Relaxed structures from a DFT study of gaseous Pt(C2H4)(CO)3; name: tricarbonyl(ethylene)platinum

They can include metastable forms and fragments. An ion may have rearranged or come apart. Learned potentials proposed many of the starting structures.

The neutral form of Pt(C2H4)(CO)3 (5 C, 4 H, 3 O and 1 Pt atoms, singlet), relaxed in ωB97X-D3(BJ):
13
pbc="F F F"
Pt -0.675 0.093 -0.203
C 1.447 -0.782 0.054
C 1.35 0.322 0.886
H 1.323 -1.79 0.456
H 1.949 -0.708 -0.914
H 1.147 0.194 1.952
H 1.772 1.285 0.587
C -1.724 0.975 1.183
O -2.357 1.475 1.988
C -0.385 1.244 -1.796
O -0.284 1.905 -2.718
C -1.522 -1.613 -0.621
O -2.04 -2.601 -0.853

The cation of Pt(C2H4)(CO)3 (5 C, 4 H, 3 O and 1 Pt atoms, charge +1, doublet), relaxed in ωB97X-D3(BJ):
13
pbc="F F F"
Pt -0.571 0.26 -0.323
C 0.564 -0.62 1.391
C 1.507 -0.521 0.366
H 0.568 0.102 2.213
H 0.121 -1.589 1.64
H 2.191 0.331 0.305
H 1.741 -1.378 -0.274
C -0.432 2.048 0.548
O -0.253 3.061 1.005
C -1.01 0.996 -2.149
O -1.329 1.418 -3.141
C -1.37 -1.533 -0.669
O -1.728 -2.574 -0.91

The anion of Pt(C2H4)(CO)3 (5 C, 4 H, 3 O and 1 Pt atoms, charge -1, doublet), relaxed in ωB97X-D3(BJ):
13
pbc="F F F"
Pt -1.677 0.414 -0.647
C 2.215 -0.615 0.151
C 1.676 -0.341 1.34
H 3.262 -0.926 0.044
H 1.61 -0.529 -0.759
H 2.255 -0.415 2.269
H 0.626 -0.03 1.408
C -2.226 1.507 0.816
O -2.55 2.169 1.717
C -0.683 1.169 -2.087
O -0.062 1.625 -2.961
C -2.1 -1.445 -0.649
O -2.346 -2.582 -0.642
